Relaxed structures: Pm-3m CsPbBr3(100) on Pm-3m BaSnO3(100)

1 cell of CsPbBr3(100) on 2 of BaSnO3(100), with [001] along [011]; the film is strained by −0.8% and −0.8% in the plane and +0.6% along its normal. The learned potential PET-MAD placed the film on the substrate, for up to three pairs of terminations. DFT then relaxed up to 6 Å on each side of the interface, with the rest of the substrate held and the rest of the film rigid, and the same atoms of each slab alone.

The interface (10 Ba, 12 Br, 4 Cs, 30 O, 4 Pb and 10 Sn atoms), relaxed in r2SCAN+rVV10:
70
Lattice="4.1233 4.1233 0 -4.1233 4.1233 0 0 0 56" pbc="T T F"
O 2.059 2.06 7.302
O 2.059 6.183 7.302
Ba -4.122 4.122 7.426
Ba 0.001 4.122 7.426
Sn -2.063 6.183 9.341
Sn 2.061 6.183 9.341
O 0 2.06 9.363
O -2.061 4.122 9.363
O 2.062 4.122 9.363
O 0 6.183 9.363
O -2.063 2.062 11.412
O 2.061 2.062 11.412
Ba -0.003 4.12 11.441
Ba 4.121 4.12 11.441
Sn -2.062 2.062 13.475
O 0 2.062 13.475
Sn 2.062 2.062 13.475
O -2.062 4.123 13.475
O 2.062 4.123 13.475
O 0 6.185 13.475
Ba 0 0 15.537
O -2.062 2.062 15.537
O 2.062 2.062 15.537
Ba 0 4.123 15.537
Sn -2.062 2.062 17.599
O 0 2.062 17.599
Sn 2.062 2.062 17.599
O -2.062 4.123 17.599
O 2.062 4.123 17.599
O 0 6.185 17.599
Ba 0 0 19.66
O -2.062 2.062 19.66
O 2.062 2.062 19.66
Ba 0 4.123 19.66
Sn -2.061 2.062 21.717
O 0 2.056 21.721
Sn 2.062 2.062 21.717
O -2.065 4.124 21.72
O 2.066 4.124 21.721
O 0 6.191 21.721
Ba 0 0.001 23.816
O -2.061 2.063 23.781
Ba 0 4.124 23.751
O -2.061 6.184 23.78
Sn -2.061 2.062 25.826
O 0.001 2.146 25.811
Sn 2.062 2.062 25.826
O -1.978 4.124 25.812
O 1.98 4.124 25.809
O 0.001 6.102 25.811
Pb 0 4.124 27.609
Br -2.059 2.061 28.521
Br 2.064 2.065 28.521
Br -0.004 4.124 30.869
Cs -4.105 4.127 31.178
Br -2.057 2.064 33.791
Pb 0.005 4.125 33.791
Br -2.057 6.187 33.791
Cs -4.119 4.125 36.748
Br 0.005 4.125 36.748
Br -2.057 2.064 39.705
Pb 0.005 4.125 39.705
Br -2.057 6.187 39.705
Cs -4.119 4.125 42.662
Br 0.005 4.125 42.662
Br -2.065 2.072 45.527
Br 2.053 2.058 45.531
Pb 0.002 4.133 45.736
Cs -4.118 4.127 48.008
Br -0.014 4.127 48.644

The strained slab of Pm-3m CsPbBr3(100) alone (12 Br, 4 Cs and 4 Pb atoms), relaxed in r2SCAN+rVV10:
20
Lattice="4.1233 4.1233 0 -4.1233 4.1233 0 0 0 34.56" pbc="T T F"
Pb 0.011 4.114 6.966
Br -2.05 2.049 7.314
Br -2.052 6.175 7.309
Br 0.008 4.116 9.793
Cs 0.015 8.229 9.79
Br -2.065 2.067 12.776
Br 2.059 2.067 12.776
Pb -0.003 4.128 12.776
Cs -0.003 0.005 15.733
Br -0.003 4.128 15.733
Br -2.065 2.067 18.69
Br 2.059 2.067 18.69
Pb -0.003 4.128 18.69
Cs -0.003 0.005 21.647
Br -0.003 4.128 21.647
Br -2.073 2.075 24.512
Br 2.045 2.061 24.515
Pb -0.006 4.136 24.72
Cs -0.003 0.007 26.992
Br -0.021 4.13 27.629

The interface (10 Ba, 12 Br, 4 Cs, 30 O, 4 Pb and 10 Sn atoms), relaxed in r2SCAN+rVV10:
70
Lattice="4.1233 4.1233 0 -4.1233 4.1233 0 0 0 56" pbc="T T F"
O -0.001 2.059 7.017
Sn 2.06 2.06 7.035
O -2.059 4.122 7.017
O 2.064 4.122 7.017
O -0.001 6.182 7.017
Sn 2.06 6.184 7.035
Ba -0.002 4.12 9.008
Ba -0.002 8.243 9.008
O -2.062 6.184 9.062
O 2.062 6.184 9.062
O 0.001 2.061 11.118
O -2.059 4.122 11.118
O 2.064 4.122 11.118
Sn -2.061 6.183 11.124
O 0.001 6.184 11.118
Sn 2.062 6.183 11.124
Ba 0 0 13.178
O -2.062 2.062 13.178
O 2.062 2.062 13.178
Ba 0 4.123 13.178
Sn -2.062 2.062 15.24
O 0 2.062 15.24
Sn 2.062 2.062 15.24
O -2.062 4.123 15.24
O 2.062 4.123 15.24
O 0 6.185 15.24
Ba 0 0 17.302
O -2.062 2.062 17.302
O 2.062 2.062 17.302
Ba 0 4.123 17.302
Sn -2.062 2.062 19.363
O 0 2.062 19.363
Sn 2.062 2.062 19.363
O -2.062 4.123 19.363
O 2.062 4.123 19.363
O 0 6.185 19.363
Ba 0 0 21.405
O -2.062 2.063 21.433
Ba 0 4.124 21.405
O -2.061 6.184 21.412
Sn -2.062 2.062 23.5
O 0.018 2.063 23.469
Sn 2.062 2.062 23.488
O -2.062 4.142 23.472
O 2.062 4.106 23.468
O -0.018 6.186 23.471
Ba -0.001 0.003 25.418
Ba 0.001 4.124 25.418
O -2.059 2.059 25.493
O 2.061 2.064 25.626
Pb -2.056 6.186 28.119
Br -4.113 4.122 28.694
Br 0.008 4.123 28.694
Br -2.053 6.188 31.161
Cs -2.045 2.058 31.365
Br -4.11 4.126 34.102
Br 0.014 4.126 34.102
Pb -2.048 6.187 34.102
Cs -2.048 2.064 37.059
Br -2.048 6.187 37.059
Br -4.11 4.126 40.016
Br 0.014 4.126 40.016
Pb -2.048 6.187 40.016
Cs -2.048 2.064 42.973
Br -2.048 6.187 42.973
Br 0.006 0.011 45.838
Br 0 4.12 45.842
Pb 2.072 2.072 46.046
Cs -2.048 2.066 48.318
Br 2.057 2.066 48.955

The interface (10 Ba, 12 Br, 4 Cs, 30 O, 4 Pb and 10 Sn atoms), relaxed in r2SCAN+rVV10:
70
Lattice="4.1233 4.1233 0 -4.1233 4.1233 0 0 0 56" pbc="T T F"
O 2.059 2.06 7.036
O 2.059 6.183 7.036
Ba -4.122 4.122 7.16
Ba 0.001 4.122 7.16
O 0 2.06 9.096
O -2.061 4.122 9.096
O 2.062 4.122 9.096
Sn -2.063 6.183 9.075
O 0 6.183 9.096
Sn 2.061 6.183 9.075
O -2.063 2.062 11.145
O 2.061 2.062 11.145
Ba -0.003 4.12 11.175
Ba 4.121 4.12 11.175
Sn -2.062 2.062 13.209
O 0 2.062 13.209
Sn 2.062 2.062 13.209
O -2.062 4.123 13.209
O 2.062 4.123 13.209
O 0 6.185 13.209
Ba 0 0 15.27
O -2.062 2.062 15.27
O 2.062 2.062 15.27
Ba 0 4.123 15.27
Sn -2.062 2.062 17.332
O 0 2.062 17.332
Sn 2.062 2.062 17.332
O -2.062 4.123 17.332
O 2.062 4.123 17.332
O 0 6.185 17.332
Ba 0 0 19.394
O -2.062 2.062 19.394
O 2.062 2.062 19.394
Ba 0 4.123 19.394
Sn 2.068 2.068 21.438
O 2.065 4.128 21.414
O 0.004 6.181 21.415
O -0.001 2.068 21.493
O -2.063 4.123 21.494
Sn 2.057 6.181 21.461
O 2.146 2.149 23.48
Ba 4.121 4.122 23.544
O 1.987 6.11 23.541
Ba 0.003 4.127 23.55
O 0.014 2.043 25.41
O -2.075 4.139 25.405
Sn 2.055 2.057 25.471
Sn -2.058 2.068 25.591
O 2.076 4.109 25.718
O -0.017 6.211 25.718
Br -1.435 2.699 28.273
Cs 3.369 3.38 28.603
Br 1.178 1.208 31.22
Pb -1.014 3.138 31.203
Br 1.067 5.231 31.525
Br -0.993 3.165 34.147
Cs 3.13 3.165 34.147
Br 1.068 1.103 37.104
Pb -0.993 3.165 37.104
Br 1.068 5.226 37.104
Br -0.993 3.165 40.061
Cs 3.13 3.165 40.061
Br 1.068 1.103 43.018
Pb -0.993 3.165 43.018
Br 1.068 5.226 43.018
Br -0.998 3.159 46.016
Cs 3.136 3.157 45.977
Br 1.067 1.097 48.482
Br 1.066 5.227 48.471
Pb -0.99 3.167 48.861

The strained slab of Pm-3m CsPbBr3(100) alone (12 Br, 4 Cs and 4 Pb atoms), relaxed in r2SCAN+rVV10:
20
Lattice="4.1233 4.1233 0 -4.1233 4.1233 0 0 0 34.56" pbc="T T F"
Br -0.977 3.219 6.955
Cs 3.235 3.258 7.601
Pb -0.932 3.238 9.871
Br 1.147 1.192 10.032
Br 1.139 5.292 10.031
Br -0.948 3.232 12.915
Cs 3.176 3.232 12.915
Br 1.114 1.17 15.872
Pb -0.948 3.232 15.872
Br 1.114 5.293 15.872
Br -0.948 3.232 18.829
Cs 3.176 3.232 18.829
Br 1.114 1.17 21.787
Pb -0.948 3.232 21.787
Br 1.114 5.293 21.787
Cs 3.182 3.224 24.745
Br -0.952 3.226 24.784
Br 1.112 5.294 27.239
Br 1.113 1.164 27.25
Pb -0.944 3.233 27.629
